Relaxed structures from a DFT study of AlH2I adsorbed on Al-terminated θ-CuAl2(001)

They can include metastable forms and reference structures, such as a clean host or a free molecule. Learned potentials proposed many of the starting structures, and made any amorphous part.

A slab (Al65Cu24H2I), relaxed in rev-vdW-DF2 with the first 48 atoms held:
92
Lattice="12.0884 0 0 0 12.0884 0 0 0 25" pbc="T T F"
Al 3.979 0.957 6
Al 10.023 0.957 6
Al 0.957 2.065 6
Al 7.001 2.065 6
Al 5.088 3.979 6
Al 11.132 3.979 6
Al 2.065 5.088 6
Al 8.11 5.088 6
Al 3.979 7.001 6
Al 10.023 7.001 6
Al 0.957 8.11 6
Al 7.001 8.11 6
Al 5.088 10.023 6
Al 11.132 10.023 6
Al 2.065 11.132 6
Al 8.11 11.132 6
Cu 0 0 7.218
Cu 6.044 0 7.218
Cu 3.022 3.022 7.218
Cu 9.066 3.022 7.218
Cu 0 6.044 7.218
Cu 6.044 6.044 7.218
Cu 3.022 9.066 7.218
Cu 9.066 9.066 7.218
Al 2.065 0.957 8.435
Al 8.11 0.957 8.435
Al 5.088 2.065 8.435
Al 11.132 2.065 8.435
Al 0.957 3.979 8.435
Al 7.001 3.979 8.435
Al 3.979 5.088 8.435
Al 10.023 5.088 8.435
Al 2.065 7.001 8.435
Al 8.11 7.001 8.435
Al 5.088 8.11 8.435
Al 11.132 8.11 8.435
Al 0.957 10.023 8.435
Al 7.001 10.023 8.435
Al 3.979 11.132 8.435
Al 10.023 11.132 8.435
Cu 0 0 9.653
Cu 6.044 0 9.653
Cu 3.022 3.022 9.653
Cu 9.066 3.022 9.653
Cu 0 6.044 9.653
Cu 6.044 6.044 9.653
Cu 3.022 9.066 9.653
Cu 9.066 9.066 9.653
Al 3.954 0.95 10.792
Al 10.014 0.95 10.824
Al 0.947 2.098 10.796
Al 6.992 2.081 10.815
Al 5.09 3.974 10.827
Al 11.141 3.987 10.824
Al 2.078 5.11 10.783
Al 8.123 5.104 10.813
Al 3.955 7.002 10.813
Al 10.016 7.004 10.816
Al 6.98 8.123 10.789
Al 5.087 10.013 10.827
Al 11.149 9.996 10.777
Al 8.128 11.143 10.809
Al 0.97 8.117 10.879
Al 2.057 11.131 10.865
Cu 6.079 0.006 12.114
Cu 12.087 0.049 12.12
Cu 9.074 3.027 12.131
Cu 3.032 3.06 12.111
Cu 6.037 6.018 12.11
Cu 12.074 6.068 12.137
Cu 9.042 9.069 12.102
Cu 2.997 9.094 12.196
Al 3.87 5.21 13.05
Al 8.189 0.901 13.089
Al 2.064 1.018 13.103
Al 5.102 2.077 13.107
Al 11.2 2.164 13.084
Al 6.962 3.925 13.097
Al 0.98 4.014 13.117
Al 9.956 5.149 13.095
Al 8.095 7.001 13.107
Al 5.158 8.073 13.12
Al 11.125 8.173 13.076
Al 6.952 9.975 13.071
Al 10.03 11.116 13.109
Al 3.983 11.318 13.079
Al 0.785 10.113 13.19
Al 1.963 6.992 13.295
Al 2.852 9.197 14.657
H 1.448 10.186 14.843
H 1.938 7.723 14.91
I 4.346 9.44 16.693

A slab (Al65Cu24H2I), relaxed in rev-vdW-DF2 with the first 48 atoms held:
92
Lattice="12.0884 0 0 0 12.0884 0 0 0 25" pbc="T T F"
Al 3.979 0.957 6
Al 10.023 0.957 6
Al 0.957 2.065 6
Al 7.001 2.065 6
Al 5.088 3.979 6
Al 11.132 3.979 6
Al 2.065 5.088 6
Al 8.11 5.088 6
Al 3.979 7.001 6
Al 10.023 7.001 6
Al 0.957 8.11 6
Al 7.001 8.11 6
Al 5.088 10.023 6
Al 11.132 10.023 6
Al 2.065 11.132 6
Al 8.11 11.132 6
Cu 0 0 7.218
Cu 6.044 0 7.218
Cu 3.022 3.022 7.218
Cu 9.066 3.022 7.218
Cu 0 6.044 7.218
Cu 6.044 6.044 7.218
Cu 3.022 9.066 7.218
Cu 9.066 9.066 7.218
Al 2.065 0.957 8.435
Al 8.11 0.957 8.435
Al 5.088 2.065 8.435
Al 11.132 2.065 8.435
Al 0.957 3.979 8.435
Al 7.001 3.979 8.435
Al 3.979 5.088 8.435
Al 10.023 5.088 8.435
Al 2.065 7.001 8.435
Al 8.11 7.001 8.435
Al 5.088 8.11 8.435
Al 11.132 8.11 8.435
Al 0.957 10.023 8.435
Al 7.001 10.023 8.435
Al 3.979 11.132 8.435
Al 10.023 11.132 8.435
Cu 0 0 9.653
Cu 6.044 0 9.653
Cu 3.022 3.022 9.653
Cu 9.066 3.022 9.653
Cu 0 6.044 9.653
Cu 6.044 6.044 9.653
Cu 3.022 9.066 9.653
Cu 9.066 9.066 9.653
Al 3.969 0.924 10.797
Al 10.014 0.941 10.815
Al 0.949 2.072 10.824
Al 6.977 2.072 10.792
Al 11.15 3.967 10.81
Al 2.082 5.114 10.777
Al 8.109 5.097 10.827
Al 10.002 6.988 10.79
Al 0.95 8.106 10.816
Al 6.977 8.108 10.812
Al 5.1 10.001 10.783
Al 11.146 10.006 10.813
Al 2.075 11.124 10.824
Al 8.112 11.137 10.827
Al 5.079 3.979 10.864
Al 3.991 6.993 10.878
Cu 3.021 2.974 12.12
Cu 9.101 3.017 12.113
Cu 12.064 6.041 12.102
Cu 3.008 9.042 12.137
Cu 9.059 9.093 12.11
Cu 0.008 12.083 12.131
Cu 6.054 12.051 12.111
Cu 6.019 6.016 12.195
Al 6.893 9.901 13.05
Al 2.134 0.858 13.085
Al 8.124 0.946 13.108
Al 5.087 2.005 13.102
Al 11.211 2.12 13.09
Al 7.006 3.793 13.079
Al 0.964 3.994 13.109
Al 9.974 5.137 13.072
Al 2.059 6.938 13.077
Al 8.179 7.038 13.12
Al 11.117 8.109 13.107
Al 0.89 9.962 13.095
Al 4.002 11.097 13.116
Al 9.984 11.187 13.096
Al 3.807 4.998 13.189
Al 4.988 8.118 13.293
Al 5.875 5.912 14.656
H 4.471 4.923 14.841
H 4.96 7.386 14.907
I 7.366 5.668 16.693

A slab (Al65Cu24H2I), relaxed in rev-vdW-DF2 with the first 48 atoms held:
92
Lattice="12.0884 0 0 0 12.0884 0 0 0 25" pbc="T T F"
Al 3.979 0.957 6
Al 10.023 0.957 6
Al 0.957 2.065 6
Al 7.001 2.065 6
Al 5.088 3.979 6
Al 11.132 3.979 6
Al 2.065 5.088 6
Al 8.11 5.088 6
Al 3.979 7.001 6
Al 10.023 7.001 6
Al 0.957 8.11 6
Al 7.001 8.11 6
Al 5.088 10.023 6
Al 11.132 10.023 6
Al 2.065 11.132 6
Al 8.11 11.132 6
Cu 0 0 7.218
Cu 6.044 0 7.218
Cu 3.022 3.022 7.218
Cu 9.066 3.022 7.218
Cu 0 6.044 7.218
Cu 6.044 6.044 7.218
Cu 3.022 9.066 7.218
Cu 9.066 9.066 7.218
Al 2.065 0.957 8.435
Al 8.11 0.957 8.435
Al 5.088 2.065 8.435
Al 11.132 2.065 8.435
Al 0.957 3.979 8.435
Al 7.001 3.979 8.435
Al 3.979 5.088 8.435
Al 10.023 5.088 8.435
Al 2.065 7.001 8.435
Al 8.11 7.001 8.435
Al 5.088 8.11 8.435
Al 11.132 8.11 8.435
Al 0.957 10.023 8.435
Al 7.001 10.023 8.435
Al 3.979 11.132 8.435
Al 10.023 11.132 8.435
Cu 0 0 9.653
Cu 6.044 0 9.653
Cu 3.022 3.022 9.653
Cu 9.066 3.022 9.653
Cu 0 6.044 9.653
Cu 6.044 6.044 9.653
Cu 3.022 9.066 9.653
Cu 9.066 9.066 9.653
Al 3.966 0.961 10.827
Al 0.928 2.078 10.794
Al 7.001 2.086 10.839
Al 5.105 3.967 10.776
Al 2.08 5.08 10.824
Al 3.977 6.983 10.82
Al 9.999 6.98 10.781
Al 0.943 8.114 10.821
Al 7.004 8.124 10.813
Al 5.101 10.02 10.818
Al 11.134 10.012 10.816
Al 2.073 11.143 10.82
Al 8.139 11.168 10.772
Al 10.034 0.983 10.853
Al 11.106 3.957 10.877
Al 8.108 5.075 10.87
Cu 6.01 0.029 12.114
Cu 3.024 3.021 12.118
Cu 0.045 6.023 12.125
Cu 6.068 6.072 12.128
Cu 3.023 9.061 12.129
Cu 9.07 9.1 12.105
Cu 0.003 12.053 12.116
Cu 9.036 3.03 12.173
Al 0.865 3.828 13.042
Al 9.947 11.213 13.05
Al 2.051 0.959 13.124
Al 5.184 2.215 13.052
Al 4.033 5.058 13.131
Al 2.17 6.919 13.083
Al 8.171 7.019 13.076
Al 11.112 8.084 13.118
Al 5.146 8.184 13.088
Al 0.896 9.929 13.089
Al 6.995 10.051 13.093
Al 3.909 11.189 13.093
Al 8.01 0.883 13.241
Al 10.088 5.237 13.192
Al 7.007 4.115 13.305
Al 11.139 1.86 13.358
Al 9.215 3.105 14.684
H 7.786 4.147 14.879
H 10.155 4.561 14.852
I 7.751 1.244 16.09

A slab (Al65Cu24H2I), relaxed in rev-vdW-DF2 with the first 48 atoms held:
92
Lattice="12.0884 0 0 0 12.0884 0 0 0 25" pbc="T T F"
Al 3.979 0.957 6
Al 10.023 0.957 6
Al 0.957 2.065 6
Al 7.001 2.065 6
Al 5.088 3.979 6
Al 11.132 3.979 6
Al 2.065 5.088 6
Al 8.11 5.088 6
Al 3.979 7.001 6
Al 10.023 7.001 6
Al 0.957 8.11 6
Al 7.001 8.11 6
Al 5.088 10.023 6
Al 11.132 10.023 6
Al 2.065 11.132 6
Al 8.11 11.132 6
Cu 0 0 7.218
Cu 6.044 0 7.218
Cu 3.022 3.022 7.218
Cu 9.066 3.022 7.218
Cu 0 6.044 7.218
Cu 6.044 6.044 7.218
Cu 3.022 9.066 7.218
Cu 9.066 9.066 7.218
Al 2.065 0.957 8.435
Al 8.11 0.957 8.435
Al 5.088 2.065 8.435
Al 11.132 2.065 8.435
Al 0.957 3.979 8.435
Al 7.001 3.979 8.435
Al 3.979 5.088 8.435
Al 10.023 5.088 8.435
Al 2.065 7.001 8.435
Al 8.11 7.001 8.435
Al 5.088 8.11 8.435
Al 11.132 8.11 8.435
Al 0.957 10.023 8.435
Al 7.001 10.023 8.435
Al 3.979 11.132 8.435
Al 10.023 11.132 8.435
Cu 0 0 9.653
Cu 6.044 0 9.653
Cu 3.022 3.022 9.653
Cu 9.066 3.022 9.653
Cu 0 6.044 9.653
Cu 6.044 6.044 9.653
Cu 3.022 9.066 9.653
Cu 9.066 9.066 9.653
Al 3.95 0.932 10.767
Al 10 0.945 10.803
Al 0.928 2.075 10.815
Al 5.099 3.952 10.823
Al 11.122 3.961 10.819
Al 2.068 5.093 10.829
Al 8.107 5.089 10.817
Al 3.962 6.988 10.82
Al 10.001 6.984 10.813
Al 0.937 8.126 10.811
Al 6.993 8.124 10.816
Al 5.106 10.011 10.809
Al 11.128 10.024 10.837
Al 2.061 11.134 10.818
Al 8.115 11.149 10.807
Al 6.991 2.065 10.875
Cu 6.041 0.02 12.127
Cu 2.996 3.026 12.133
Cu 9.029 2.999 12.123
Cu 12.07 6.037 12.121
Cu 6.02 6.066 12.114
Cu 3.021 9.06 12.121
Cu 9.068 9.065 12.125
Cu 12.06 12.083 12.133
Al 6.888 3.971 13.032
Al 2.06 0.906 13.083
Al 11.096 2.067 13.127
Al 0.868 3.925 13.096
Al 3.925 5.135 13.105
Al 9.977 5.094 13.11
Al 2.067 6.978 13.107
Al 8.132 6.962 13.103
Al 11.165 8.138 13.098
Al 5.143 8.183 13.093
Al 0.929 9.991 13.114
Al 7.005 10.035 13.124
Al 3.943 11.131 13.085
Al 9.903 11.227 13.074
Al 4.823 1.855 13.227
Al 8.05 0.987 13.292
H 7.554 1.362 14.986
H 5 1.76 14.99
Al 6.471 2.662 15.213
I 6.497 3.568 17.55

A slab (Al65Cu24H2I), relaxed in rev-vdW-DF2 with the first 48 atoms held:
92
Lattice="12.0884 0 0 0 12.0884 0 0 0 25" pbc="T T F"
Al 3.979 0.957 6
Al 10.023 0.957 6
Al 0.957 2.065 6
Al 7.001 2.065 6
Al 5.088 3.979 6
Al 11.132 3.979 6
Al 2.065 5.088 6
Al 8.11 5.088 6
Al 3.979 7.001 6
Al 10.023 7.001 6
Al 0.957 8.11 6
Al 7.001 8.11 6
Al 5.088 10.023 6
Al 11.132 10.023 6
Al 2.065 11.132 6
Al 8.11 11.132 6
Cu 0 0 7.218
Cu 6.044 0 7.218
Cu 3.022 3.022 7.218
Cu 9.066 3.022 7.218
Cu 0 6.044 7.218
Cu 6.044 6.044 7.218
Cu 3.022 9.066 7.218
Cu 9.066 9.066 7.218
Al 2.065 0.957 8.435
Al 8.11 0.957 8.435
Al 5.088 2.065 8.435
Al 11.132 2.065 8.435
Al 0.957 3.979 8.435
Al 7.001 3.979 8.435
Al 3.979 5.088 8.435
Al 10.023 5.088 8.435
Al 2.065 7.001 8.435
Al 8.11 7.001 8.435
Al 5.088 8.11 8.435
Al 11.132 8.11 8.435
Al 0.957 10.023 8.435
Al 7.001 10.023 8.435
Al 3.979 11.132 8.435
Al 10.023 11.132 8.435
Cu 0 0 9.653
Cu 6.044 0 9.653
Cu 3.022 3.022 9.653
Cu 9.066 3.022 9.653
Cu 0 6.044 9.653
Cu 6.044 6.044 9.653
Cu 3.022 9.066 9.653
Cu 9.066 9.066 9.653
Al 3.965 0.94 10.812
Al 10.01 0.934 10.783
Al 0.947 2.057 10.824
Al 6.999 2.071 10.827
Al 11.142 3.946 10.796
Al 5.097 3.963 10.815
Al 2.074 5.094 10.824
Al 8.134 5.094 10.791
Al 3.96 6.99 10.809
Al 0.939 8.137 10.777
Al 7.002 8.12 10.827
Al 5.108 10.01 10.79
Al 2.072 11.128 10.816
Al 8.133 11.13 10.812
Al 10.032 7.002 10.865
Al 11.118 10.015 10.88
Cu 6.051 0.027 12.11
Cu 3.014 3.017 12.131
Cu 9.057 2.984 12.111
Cu 0.002 5.996 12.12
Cu 6.009 6.039 12.114
Cu 3.046 9.063 12.102
Cu 0.014 12.064 12.138
Cu 9.091 9.038 12.196
Al 8.218 0.833 13.05
Al 2.132 0.896 13.095
Al 11.109 2.03 13.117
Al 5.127 2.12 13.097
Al 0.888 3.881 13.085
Al 6.987 3.967 13.108
Al 10.025 5.025 13.102
Al 3.899 5.143 13.089
Al 8.106 6.813 13.078
Al 2.058 7.017 13.11
Al 5.136 8.158 13.072
Al 0.962 9.959 13.076
Al 6.931 10.061 13.12
Al 3.993 11.132 13.107
Al 11.302 8.018 13.193
Al 10.124 11.139 13.298
Al 9.233 8.934 14.659
H 10.638 7.944 14.844
H 10.147 10.408 14.912
I 7.736 8.676 16.691
